Relaxed structures: P-31m CaSb2O6(10-11) on P-31m SrSb2O6(10-11)

1 cell of CaSb2O6(10-11) on 1 of SrSb2O6(10-11), with [1-210] along [1-210]; the film is strained by +4.3% and +0.6% in the plane and −1.8% along its normal. The learned potential PET-MAD placed the film on the substrate, for up to three pairs of terminations. DFT then relaxed up to 6 Å on each side of the interface, with the rest of the substrate held and the rest of the film rigid, and the same atoms of each slab alone.

The interface (6 Ca, 72 O, 24 Sb and 6 Sr atoms), relaxed in r2SCAN+rVV10:
108
Lattice="5.2861 0 0 -2.643 7.0393 0 0 0 53.76" pbc="T T F"
O 4.782 0.345 7.138
O 3.729 3.114 7.1
Sb -0.042 2.027 7.792
O 0.985 3.767 7.828
Sr 0.146 6.207 8.156
O 1.722 1.429 8.525
Sb 2.661 3.19 8.75
O 3.3 5.043 9.191
O 4.269 2.214 9.483
O 0.986 6.155 10.509
O 1.959 3.378 10.619
Sb 2.644 5.191 11.077
O -1.656 6.897 11.393
Sr 0.02 2.183 11.722
O -0.996 4.482 11.964
Sb 0 6.186 12.251
O 3.294 0.98 12.691
O 1.647 5.215 12.82
O 0.996 2.102 14.001
O -0.651 6.337 14.131
Sb 2.643 1.131 14.57
O 3.639 2.835 14.857
Sr 2.643 5.147 15.149
O 4.29 0.42 15.442
Sb 0 2.124 15.729
O 0.651 3.957 16.168
O 1.647 1.153 16.298
O -1.647 5.08 17.479
O -0.651 2.275 17.608
Sb 0 4.109 18.047
O 0.996 5.812 18.335
Sr 2.643 1.085 18.627
O 1.647 3.397 18.919
Sb 2.643 5.101 19.207
O -1.992 6.934 19.646
O -0.996 4.13 19.775
O 3.639 1.017 20.957
O 1.992 5.252 21.086
Sb 0 0.046 21.525
O 0.993 1.751 21.82
Sr 0.001 4.068 22.119
O -1 6.382 22.405
Sb 2.643 1.046 22.686
O 3.299 2.869 23.136
O 4.282 0.061 23.244
O 1.003 3.97 24.456
O 2.008 1.19 24.575
Sb 2.655 3.019 25.022
O -1.631 4.718 25.285
Sr 2.644 7.028 25.543
O 4.304 2.312 25.895
Sb 0.006 4.015 26.183
O 0.662 5.852 26.57
O 1.674 3.075 26.77
O -1.623 7.005 27.824
O -0.682 4.225 28.047
Sb 0.022 6.067 28.438
O 3.643 0.765 28.671
Ca 2.667 3.059 28.942
O 1.697 5.375 29.273
Sb 0.022 0.075 29.532
O 0.732 1.921 29.874
O -0.96 6.185 30.165
O 3.668 3.089 31.092
O 4.63 0.334 31.381
Sb 0.051 2.182 31.723
O 1.017 3.917 31.97
Ca 0.043 6.226 32.279
O 1.718 1.491 32.584
Sb 2.688 3.224 32.823
O -1.897 5.069 33.167
O 4.354 2.295 33.448
O 1.036 6.263 34.396
O 2.003 3.49 34.677
Sb 2.7 5.343 35.021
O 1.019 0.05 35.261
Ca 0.052 2.358 35.574
O -0.914 4.665 35.883
Sb 0.048 6.412 36.125
O 3.389 1.225 36.47
O 1.711 5.491 36.751
O 1.036 2.42 37.699
O -0.64 6.685 37.98
Sb 2.7 1.499 38.324
O 3.662 3.245 38.564
Ca 2.696 5.554 38.876
O 4.372 0.821 39.186
Sb 0.048 2.568 39.428
O 0.746 4.421 39.773
O 1.711 1.647 40.054
O -1.607 5.615 41.002
O -0.64 2.841 41.283
Sb 0.057 4.694 41.627
O 1.03 6.433 41.875
Ca 2.706 1.673 42.15
O 1.732 4 42.482
Sb 2.693 5.742 42.749
O 0.808 0.518 43.137
O -0.923 4.813 43.362
O 3.763 1.704 44.191
O 2.019 5.968 44.612
Sb 0.094 0.776 44.999
O 1.009 2.578 45.236
Ca -0.071 4.781 45.489
O 1.796 0.211 45.867
Sb 2.809 1.989 45.88
O 3.387 3.687 46.415
O 4.309 0.932 46.637

The strained slab of P-31m CaSb2O6(10-11) alone (6 Ca, 36 O and 12 Sb atoms), relaxed in r2SCAN+rVV10:
54
Lattice="5.2861 0 0 -2.643 7.0393 0 0 0 32" pbc="T T F"
O -1.563 7.003 6.609
O -0.638 4.257 6.832
O 3.599 0.68 7.359
Sb -0.065 5.95 7.36
Ca 2.81 3.151 7.736
O 1.731 5.36 8.009
Sb 0.006 0.114 8.239
O 0.712 1.963 8.619
O -1.017 6.226 9.045
O 3.662 3.114 9.868
O 4.581 0.372 10.094
Sb 0.047 2.189 10.481
O 1.011 3.927 10.744
Ca 0.038 6.263 11.083
O 1.709 1.503 11.353
Sb 2.682 3.237 11.599
O -1.901 5.081 11.942
O 4.351 2.308 12.223
O 1.033 6.276 13.171
O 1.999 3.502 13.452
Sb 2.697 5.355 13.796
O 1.016 0.062 14.037
Ca 0.049 2.37 14.349
O -0.917 4.677 14.658
Sb 0.044 6.424 14.9
O 3.386 1.238 15.245
O 1.708 5.503 15.526
O 1.033 2.432 16.474
O -0.644 6.697 16.755
Sb 2.697 1.511 17.099
O 3.659 3.257 17.34
Ca 2.692 5.566 17.652
O 4.369 0.834 17.961
Sb 0.045 2.58 18.203
O 0.743 4.433 18.548
O 1.708 1.659 18.829
O -1.61 5.627 19.777
O -0.644 2.854 20.058
Sb 0.054 4.707 20.402
O 1.027 6.445 20.65
Ca 2.702 1.686 20.925
O 1.729 4.013 21.257
Sb 2.69 5.754 21.524
O 0.805 0.53 21.913
O -0.926 4.825 22.138
O 3.76 1.716 22.966
O 2.015 5.981 23.387
Sb 0.091 0.788 23.775
O 1.006 2.59 24.011
Ca -0.074 4.793 24.265
O 1.793 0.224 24.643
Sb 2.805 2.002 24.655
O 3.384 3.699 25.19
O 4.306 0.944 25.412
